Relaxed crystal structures

Li2CeS3 (Cmmm), relaxed in r2SCAN+rVV10:
{"group": "Cmmm", "cell": {"a": 5.455, "b": 11.729, "c": 4.063}, "sites": [["Li", "4i", 0, 0.1389, 0], ["Ce", "2c", 0.5, 0, 0.5], ["S", "2d", 0, 0, 0.5], ["S", "4i", 0, 0.3496, 0]]}

Li2CeF6 (P-31m), relaxed in r2SCAN+rVV10:
{"group": "P-31m", "cell": {"a": 5.006, "c": 4.853}, "sites": [["Ce", "1a", 0, 0, 0], ["Li", "2d", "1/3", "2/3", 0.5], ["F", "6k", 0.3483, 0, 0.2676]]}

Li2CeBr6 (P-31m), relaxed in r2SCAN+rVV10:
{"group": "P-31m", "cell": {"a": 6.764, "c": 6.276}, "sites": [["Ce", "1a", 0, 0, 0], ["Li", "2d", "1/3", "2/3", 0.5], ["Br", "6k", 0.3381, 0, 0.2543]]}

Li2CeBr2Cl4 (C2/m), relaxed in r2SCAN+rVV10:
{"group": "C2/m", "cell": {"a": 6.61, "b": 11.495, "c": 6.072, "beta": 91.37}, "sites": [["Ce", "2a", 0, 0, 0], ["Li", "4g", 0, 0.3246, 0], ["Br", "4i", 0.6632, 0, 0.2605], ["Cl", "8j", 0.1742, 0.1689, 0.2297]]}

Li2CeBr4Cl2 (C2/m), relaxed in r2SCAN+rVV10:
{"group": "C2/m", "cell": {"a": 6.737, "b": 11.666, "c": 6.199, "beta": 91.06}, "sites": [["Ce", "2a", 0, 0, 0], ["Li", "4g", 0, 0.3428, 0], ["Cl", "4i", 0.6678, 0, 0.2222], ["Br", "8j", 0.1739, 0.1701, 0.2524]]}

Li2CeBr2Cl4 (C2/m), no spin, relaxed in r2SCAN+rVV10:
{"group": "C2/m", "cell": {"a": 6.545, "b": 11.165, "c": 6.056, "beta": 87.4}, "sites": [["Ce", "2a", 0, 0, 0], ["Li", "4h", 0, 0.3173, 0.5], ["Br", "4i", 0.3385, 0, 0.2557], ["Cl", "8j", 0.8324, 0.1692, 0.2564]]}

Li2CeBr2Cl4 (C2/m), relaxed in r2SCAN+rVV10:
{"group": "C2/m", "cell": {"a": 6.545, "b": 11.164, "c": 6.056, "beta": 87.4}, "sites": [["Ce", "2a", 0, 0, 0], ["Li", "4h", 0, 0.3173, 0.5], ["Br", "4i", 0.3385, 0, 0.2557], ["Cl", "8j", 0.8324, 0.1692, 0.2564]]}
